Relaxed structures: Os(0001) on ZrC(110) (rock salt structure)

The metal film is strained to fit the substrate, and the learned potential PET-MAD placed it. DFT then relaxed the substrate's upper half and the film's two nearest planes, with the rest of the film rigid.

The substrate's slab alone (25 C and 25 Zr atoms), relaxed in r2SCAN+rVV10:
50
Lattice="-6.651 4.703 0 -3.3255 -9.406 0 0 0 26.1859" pbc="T T F"
Zr -4.986 -7.053 5.546
C -8.315 -4.703 5.5
C -4.989 -4.703 5.5
C -1.664 -4.703 5.5
Zr -8.311 -2.35 5.546
Zr -4.986 -2.35 5.546
Zr -1.66 -2.35 5.546
C -4.989 0 5.5
C -1.664 0 5.5
Zr -4.986 2.353 5.546
C -6.65 -7.053 7.003
C -3.324 -7.053 7.003
C -6.65 -2.35 7.003
C -3.324 -2.35 7.003
C -6.65 2.353 7.003
Zr -3.324 -9.405 7.051
Zr -6.65 -4.702 7.051
Zr -3.324 -4.702 7.051
Zr -6.65 0.001 7.051
Zr -3.324 0.001 7.051
Zr -4.988 -7.055 8.739
C -8.314 -4.703 8.739
C -4.988 -4.703 8.739
C -1.663 -4.703 8.739
Zr -8.314 -2.352 8.739
Zr -4.988 -2.352 8.739
Zr -1.663 -2.352 8.739
C -4.988 0 8.739
C -1.663 0 8.739
Zr -4.988 2.351 8.739
Zr -3.325 -9.405 10.425
Zr -6.65 -4.702 10.425
Zr -3.325 -4.702 10.425
Zr -6.65 0.001 10.425
Zr -3.325 0.001 10.425
C -6.649 -7.053 10.473
C -3.324 -7.053 10.473
C -6.649 -2.35 10.473
C -3.324 -2.35 10.473
C -6.649 2.353 10.473
Zr -4.985 -7.054 11.93
Zr -8.311 -2.351 11.93
Zr -4.985 -2.351 11.93
Zr -1.66 -2.351 11.93
Zr -4.985 2.352 11.93
C -8.315 -4.702 11.975
C -4.989 -4.702 11.975
C -1.664 -4.702 11.975
C -4.989 0.001 11.975
C -1.664 0.001 11.975

The strained film alone (48 Os atoms), relaxed in r2SCAN+rVV10:
48
Lattice="-6.651 4.703 0 -3.3255 -9.406 0 0 0 26.1859" pbc="T T F"
Os -4.599 -6.616 14.36
Os -2.104 -5.441 14.36
Os -6.816 -5.049 14.36
Os -4.321 -3.873 14.36
Os -9.033 -3.481 14.36
Os -1.827 -2.697 14.36
Os -6.538 -2.305 14.36
Os -4.044 -1.129 14.36
Os -1.55 0.046 14.36
Os -6.261 0.438 14.36
Os -3.767 1.614 14.36
Os -5.984 3.182 14.36
Os -3.024 -6.741 16.443
Os -5.24 -5.173 16.443
Os -2.746 -3.998 16.443
Os -7.458 -3.606 16.443
Os -4.963 -2.43 16.443
Os -2.469 -1.254 16.443
Os -7.18 -0.862 16.443
Os -4.686 0.313 16.443
Os -2.192 1.489 16.443
Os -6.903 1.881 16.443
Os -4.409 3.057 16.443
Os -6.626 4.625 16.443
Os -4.6 -6.616 18.583
Os -2.106 -5.44 18.583
Os -6.817 -5.048 18.583
Os -4.323 -3.873 18.583
Os -9.034 -3.481 18.583
Os -1.829 -2.697 18.583
Os -6.54 -2.305 18.583
Os -4.046 -1.129 18.583
Os -1.552 0.046 18.583
Os -6.263 0.438 18.583
Os -3.769 1.614 18.583
Os -5.986 3.182 18.583
Os -3.03 -6.747 20.739
Os -5.247 -5.179 20.739
Os -2.752 -4.003 20.739
Os -7.464 -3.611 20.739
Os -4.969 -2.436 20.739
Os -2.475 -1.26 20.739
Os -7.186 -0.868 20.739
Os -4.692 0.308 20.739
Os -2.198 1.484 20.739
Os -6.909 1.875 20.739
Os -4.415 3.051 20.739
Os -6.632 4.619 20.739
